Relaxed crystal structures

SrAuIn6 (P4/mmm), relaxed in r2SCAN:
{"group": "P4/mmm", "cell": {"a": 4.859, "c": 9.129}, "sites": [["Sr", "1a", 0, 0, 0], ["Au", "1b", 0, 0, 0.5], ["In", "2h", 0.5, 0.5, 0.151], ["In", "4i", 0, 0.5, 0.3314]]}

CsAu3In4 (P4/mmm), relaxed in r2SCAN:
{"group": "P4/mmm", "cell": {"a": 4.815, "c": 9.173}, "sites": [["Cs", "1a", 0, 0, 0], ["Au", "1b", 0, 0, 0.5], ["Au", "2h", 0.5, 0.5, 0.164], ["In", "4i", 0, 0.5, 0.3273]]}

CsAu3In6 (R-3m), relaxed in r2SCAN:
{"group": "R-3m", "cell": {"a": 4.634, "c": 46.589}, "sites": [["Cs", "3b", 0, 0, 0.5], ["Au", "3a", 0, 0, 0], ["Au", "6c", 0, 0, 0.4149], ["In", "6c", 0, 0, 0.3543], ["In", "6c", 0, 0, 0.062], ["In", "6c", 0, 0, 0.2307]]}

Cs2Au5In8 (R-3m), relaxed in r2SCAN:
{"group": "R-3m", "cell": {"a": 4.638, "c": 72.012}, "sites": [["Cs", "6c", 0, 0, 0.1344], ["Au", "3b", 0, 0, 0.5], ["Au", "6c", 0, 0, 0.3601], ["Au", "6c", 0, 0, 0.0793], ["In", "6c", 0, 0, 0.3204], ["In", "6c", 0, 0, 0.0399], ["In", "6c", 0, 0, 0.4001], ["In", "6c", 0, 0, 0.2404]]}

CsAu2In3 (P-3m1), relaxed in r2SCAN:
{"group": "P-3m1", "cell": {"a": 4.649, "c": 20.144}, "sites": [["Cs", "2d", "1/3", "2/3", 0.385], ["Au", "1a", 0, 0, 0], ["Au", "1b", 0, 0, 0.5], ["Au", "2d", "1/3", "2/3", 0.1887], ["In", "2d", "1/3", "2/3", 0.0483], ["In", "2c", 0, 0, 0.1439], ["In", "2d", "1/3", "2/3", 0.7634]]}

RbAu2In3 (P-3m1), relaxed in r2SCAN:
{"group": "P-3m1", "cell": {"a": 4.633, "c": 19.416}, "sites": [["Rb", "2d", "1/3", "2/3", 0.3899], ["Au", "1a", 0, 0, 0], ["Au", "1b", 0, 0, 0.5], ["Au", "2d", "1/3", "2/3", 0.1968], ["In", "2d", "1/3", "2/3", 0.0506], ["In", "2c", 0, 0, 0.1492], ["In", "2d", "1/3", "2/3", 0.7541]]}

Cs2Au5In8 (P-3m1), relaxed in r2SCAN:
{"group": "P-3m1", "cell": {"a": 4.64, "c": 23.609}, "sites": [["Cs", "2d", "1/3", "2/3", 0.4014], ["Au", "1b", 0, 0, 0.5], ["Au", "2d", "1/3", "2/3", 0.0815], ["Au", "2c", 0, 0, 0.2436], ["In", "2d", "1/3", "2/3", 0.9605], ["In", "2c", 0, 0, 0.1225], ["In", "2d", "1/3", "2/3", 0.203], ["In", "2d", "1/3", "2/3", 0.719]]}

CsAu3In6 (P-3m1), relaxed in r2SCAN:
{"group": "P-3m1", "cell": {"a": 4.633, "c": 15.094}, "sites": [["Cs", "1b", 0, 0, 0.5], ["Au", "1a", 0, 0, 0], ["Au", "2d", "1/3", "2/3", 0.2549], ["In", "2d", "1/3", "2/3", 0.0658], ["In", "2c", 0, 0, 0.1896], ["In", "2d", "1/3", "2/3", 0.688]]}

Cs3Au7In10 (P-3m1), relaxed in r2SCAN:
{"group": "P-3m1", "cell": {"a": 4.669, "c": 31.802}, "sites": [["Cs", "1b", 0, 0, 0.5], ["Cs", "2d", "1/3", "2/3", 0.3539], ["Au", "1a", 0, 0, 0], ["Au", "2d", "1/3", "2/3", 0.1188], ["Au", "2d", "1/3", "2/3", 0.7621], ["Au", "2d", "1/3", "2/3", 0.5734], ["In", "2d", "1/3", "2/3", 0.0294], ["In", "2c", 0, 0, 0.0894], ["In", "2d", "1/3", "2/3", 0.8515], ["In", "2d", "1/3", "2/3", 0.2087], ["In", "2c", 0, 0, 0.2644]]}

CsAu2In3 (R-3m), relaxed in r2SCAN:
{"group": "R-3m", "cell": {"a": 4.632, "c": 59.663}, "sites": [["Cs", "6c", 0, 0, 0.1276], ["Au", "3a", 0, 0, 0], ["Au", "3b", 0, 0, 0.5], ["Au", "6c", 0, 0, 0.3979], ["In", "6c", 0, 0, 0.3501], ["In", "6c", 0, 0, 0.0482], ["In", "6c", 0, 0, 0.2535]]}

Rb2Au5In8 (P-3m1), relaxed in r2SCAN:
{"group": "P-3m1", "cell": {"a": 4.622, "c": 22.958}, "sites": [["Rb", "2d", "1/3", "2/3", 0.4063], ["Au", "1b", 0, 0, 0.5], ["Au", "2d", "1/3", "2/3", 0.0843], ["Au", "2c", 0, 0, 0.252], ["In", "2d", "1/3", "2/3", 0.9597], ["In", "2c", 0, 0, 0.127], ["In", "2d", "1/3", "2/3", 0.2093], ["In", "2d", "1/3", "2/3", 0.7093]]}

Cs2Au5In8 (P3m1), relaxed in r2SCAN:
{"group": "P3m1", "cell": {"a": 4.637, "c": 23.82}, "sites": [["Cs", "1a", 0, 0, 0.4064], ["Cs", "1c", "2/3", "1/3", 0.6014], ["Au", "1b", "1/3", "2/3", 0.0801], ["Au", "1a", 0, 0, 0.2394], ["Au", "1b", "1/3", "2/3", 0.5035], ["Au", "1a", 0, 0, 0.7573], ["Au", "1c", "2/3", "1/3", 0.9183], ["In", "1c", "2/3", "1/3", 0.0381], ["In", "1a", 0, 0, 0.1201], ["In", "1b", "1/3", "2/3", 0.2013], ["In", "1c", "2/3", "1/3", 0.2805], ["In", "1b", "1/3", "2/3", 0.7204], ["In", "1c", "2/3", "1/3", 0.7978], ["In", "1a", 0, 0, 0.8774], ["In", "1b", "1/3", "2/3", 0.96]]}

Cs2Au5In8 (P-3m1), relaxed in r2SCAN:
{"group": "P-3m1", "cell": {"a": 4.652, "c": 23.86}, "sites": [["Cs", "2c", 0, 0, 0.3181], ["Au", "1a", 0, 0, 0], ["Au", "2d", "1/3", "2/3", 0.1606], ["Au", "2d", "1/3", "2/3", 0.4316], ["In", "2d", "1/3", "2/3", 0.0413], ["In", "2c", 0, 0, 0.1206], ["In", "2d", "1/3", "2/3", 0.8024], ["In", "2d", "1/3", "2/3", 0.5497]]}

Cs2Au5In8 (R-3m), relaxed in r2SCAN:
{"group": "R-3m", "cell": {"a": 4.644, "c": 70.617}, "sites": [["Cs", "6c", 0, 0, 0.1995], ["Au", "3b", 0, 0, 0.5], ["Au", "6c", 0, 0, 0.3062], ["Au", "6c", 0, 0, 0.0812], ["In", "6c", 0, 0, 0.3466], ["In", "6c", 0, 0, 0.0408], ["In", "6c", 0, 0, 0.2655], ["In", "6c", 0, 0, 0.427]]}
